Relaxed structures from a DFT study of these cases:
- the reaction HfCp(NMe2)3 → Hf(C5H5)(NMe2)2* + NMe2* (HfCp(NMe2)3 = (cyclopentadienyl)tris(dimethylamido)hafnium) on amorphous Ta2O5 with 4.7 OH per nm²
- the reaction O-H* + HfCp(NMe2)3 → O-Hf(C5H5)(NMe2)2* + HNMe2 (HfCp(NMe2)3 = (cyclopentadienyl)tris(dimethylamido)hafnium) on amorphous Ta2O5 with 4.7 OH per nm²
- (cyclopentadienyl)tris(dimethylamido)hafnium adsorbed on amorphous Ta2O5 with 4.7 OH per nm²

They can include metastable forms and reference structures, such as a clean host or a free molecule. Learned potentials proposed many of the starting structures, and made any amorphous part.

A slab (H12O66Ta24), relaxed in r2SCAN+rVV10 with the first 49 atoms held:
102
Lattice="11.1278 0 0 -0.443 11.4116 0 0 0 35" pbc="T T F"
H 3.724 9.519 6
H 2.882 7.387 6.176
O 2.842 9.295 6.318
O 2.924 6.495 6.567
H 0.595 9.244 6.573
H 1.854 0.684 7.546
O 0.745 9.534 7.479
H 6.773 5.905 7.679
O 9.882 7.999 7.74
O 7.698 6.181 7.752
O 4.599 10.292 7.785
O 2.536 0.328 8.125
O 4.84 5.154 8.054
Ta 2.679 9.712 8.248
Ta 3.183 6.081 8.387
O 7.596 0.341 8.471
O 9.711 10.951 8.577
H 5.228 4.592 8.747
O 1.61 5.16 8.701
O 10.525 2.332 8.774
O 10.202 5.142 8.752
Ta 9.133 6.652 8.841
O 3.209 7.957 8.753
Ta 5.841 0.005 9.033
O 1.934 2.64 8.963
Ta 10.502 9.309 9.037
O 4.866 1.625 9.154
Ta 9.224 1.087 9.33
Ta 0.372 3.85 9.551
O 7.918 2.576 9.663
O 1.227 9.526 9.707
Ta 3.028 1.444 9.814
O 8.508 8.423 9.819
O 3.427 10.754 9.916
O -0.254 7.551 10.128
O 3.652 5.792 10.381
O 8.093 5.994 10.474
O 5.946 4.169 10.618
O 5.814 10.594 10.649
Ta 7.89 4.029 10.814
O 9.86 3.814 10.904
O 9.649 0.663 11.041
O 5.704 8.032 10.97
O 10.435 9.963 11.014
O 1.763 1.004 11.234
O 3.557 2.826 11.165
O 1.224 3.877 11.188
Ta 7.494 7.897 11.373
O 2.809 8.551 11.393
Ta 0.818 8.414 11.546
Ta 4.325 4.611 11.552
Ta 4.375 9.521 11.608
Ta -0.2 11.397 12.215
O 1.226 6.729 12.373
O 7.716 9.406 12.467
O 3.768 11.225 12.507
O -0.048 2.024 12.561
O 8.003 3.508 12.583
Ta 1.942 2.721 12.715
O 10.235 8.099 12.745
O 1.003 9.98 12.717
O 2.917 4.61 12.947
O 5.379 5.506 12.892
Ta 10.04 3.592 12.97
O 9.943 5.436 12.996
O 7.704 6.834 13.007
O 4.828 9.024 13.34
O 3.555 2.316 13.715
O 9.713 11.102 13.696
O 1.636 0.875 13.758
O 0.775 3.93 13.812
Ta 1.74 5.847 14.021
Ta 3.486 0.394 14.08
Ta 9.66 7.012 14.095
O 2.977 7.272 14.194
Ta 8.205 10.157 14.163
Ta 6.487 5.962 14.329
O 6.725 11.316 14.251
O 9.387 3.186 14.745
O 0.164 6.621 14.945
O 8.661 8.483 14.973
O 2.895 10.111 15.032
Ta 3.978 8.561 15.132
O 8.333 5.696 15.172
O 5.628 7.249 15.247
O 6.285 4.31 15.292
O 4.849 0.81 15.455
O 2.475 5.173 15.71
H 3.068 4.424 15.823
Ta 8.029 3.78 15.887
Ta 6.541 0.353 16.076
O 5.432 9.706 16.112
O 8.012 10.759 16.178
O 7.374 2.049 16.278
H 6.085 9.104 16.487
H 3.055 6.898 16.807
O 3.375 7.814 16.778
H 8.424 10.333 16.933
O 8.601 4.25 17.618
H 9.052 5.054 17.885
O 6.341 0.145 17.968
H 5.467 10.836 18.43

A slab (C11H35HfN3O66Ta24), relaxed in r2SCAN+rVV10 with the first 49 atoms held:
140
Lattice="11.1278 0 0 -0.443 11.4116 0 0 0 35" pbc="T T F"
H 3.724 9.519 6
H 2.882 7.387 6.176
O 2.842 9.295 6.318
O 2.924 6.495 6.567
H 0.595 9.244 6.573
H 1.854 0.684 7.546
O 0.745 9.534 7.479
H 6.773 5.905 7.679
O 9.882 7.999 7.74
O 7.698 6.181 7.752
O 4.599 10.292 7.785
O 2.536 0.328 8.125
O 4.84 5.154 8.054
Ta 2.679 9.712 8.248
Ta 3.183 6.081 8.387
O 7.596 0.341 8.471
O 9.711 10.951 8.577
H 5.228 4.592 8.747
O 1.61 5.16 8.701
O 10.525 2.332 8.774
O 10.202 5.142 8.752
Ta 9.133 6.652 8.841
O 3.209 7.957 8.753
Ta 5.841 0.005 9.033
O 1.934 2.64 8.963
Ta 10.502 9.309 9.037
O 4.866 1.625 9.154
Ta 9.224 1.087 9.33
Ta 0.372 3.85 9.551
O 7.918 2.576 9.663
O 1.227 9.526 9.707
Ta 3.028 1.444 9.814
O 8.508 8.423 9.819
O 3.427 10.754 9.916
O -0.254 7.551 10.128
O 3.652 5.792 10.381
O 8.093 5.994 10.474
O 5.946 4.169 10.618
O 5.814 10.594 10.649
Ta 7.89 4.029 10.814
O 9.86 3.814 10.904
O 9.649 0.663 11.041
O 5.704 8.032 10.97
O 10.435 9.963 11.014
O 1.763 1.004 11.234
O 3.557 2.826 11.165
O 1.224 3.877 11.188
Ta 7.494 7.897 11.373
O 2.809 8.551 11.393
Ta 4.335 4.613 11.549
Ta 0.812 8.427 11.545
Ta 4.376 9.52 11.609
Ta -0.197 11.406 12.212
O 1.224 6.737 12.391
O 7.718 9.412 12.466
O 3.779 11.223 12.527
O -0.05 2.023 12.58
O 7.974 3.493 12.568
Ta 1.934 2.724 12.709
O 1.003 9.98 12.713
O 10.243 8.093 12.759
O 5.385 5.517 12.879
Ta 9.984 3.563 13.019
O 2.923 4.611 12.962
O 9.93 5.417 13.014
O 7.709 6.834 13.007
O 4.838 9.01 13.339
O 1.651 0.859 13.736
O 3.546 2.324 13.733
O 9.737 11.099 13.713
O 0.779 3.921 13.831
Ta 1.732 5.838 14.002
Ta 3.501 0.404 14.097
Ta 9.653 6.993 14.103
O 2.99 7.249 14.21
Ta 8.224 10.155 14.154
Ta 6.514 5.925 14.324
O 6.775 11.359 14.261
O 9.33 3.187 14.73
O 0.149 6.564 14.969
O 8.667 8.489 14.976
O 2.941 10.112 15.043
Ta 4.004 8.542 15.13
O 6.355 4.218 15.18
O 8.337 5.734 15.202
O 5.625 7.19 15.264
O 4.893 0.839 15.463
H 0.805 2.324 15.582
H 3.177 4.618 15.785
O 2.402 5.191 15.779
Ta 6.584 0.379 16.075
Ta 8.021 3.849 16.072
O 5.47 9.7 16.092
O 8.035 10.729 16.195
H 10.546 4.5 16.253
O 7.455 2.04 16.381
H 6.153 9.095 16.407
C 0.926 1.913 16.571
H 3 6.901 16.736
H 10.142 0.81 16.842
O 3.372 7.8 16.784
H 8.363 10.169 16.903
O 9.972 4.24 16.992
H 2.9 2.699 17.214
C -0.034 1.122 17.251
C 2.019 2.116 17.436
H 5.728 3.382 17.767
N 7.427 4.64 17.796
O 6.348 0.119 17.979
H 5.378 5.114 17.952
H 8.865 6.13 18.07
C 6.075 4.309 18.225
H 5.426 10.77 18.316
C 0.469 0.84 18.544
Hf -0.01 3.262 18.453
C 7.964 5.75 18.548
H 1 6.61 18.63
H 7.226 6.565 18.585
C 1.733 1.469 18.665
H 3.176 5.437 18.654
H 8.629 1.701 18.78
N 1.324 4.58 19.16
H 10.684 5.745 19.184
H 11.1 0.266 19.312
H 3.252 3.768 19.253
H 6.036 4.18 19.315
C 0.637 5.854 19.34
C 2.743 4.724 19.368
H 2.368 1.45 19.538
H 8.199 5.464 19.582
C 8.679 2.101 19.796
H 7.711 2.582 19.987
N 9.774 3.043 19.952
H 2.957 5.104 20.378
H 0.772 6.241 20.359
H 8.77 1.252 20.49
C 9.827 3.571 21.297
H 10.656 4.271 21.407
H 8.895 4.096 21.556
H 9.96 2.77 22.04
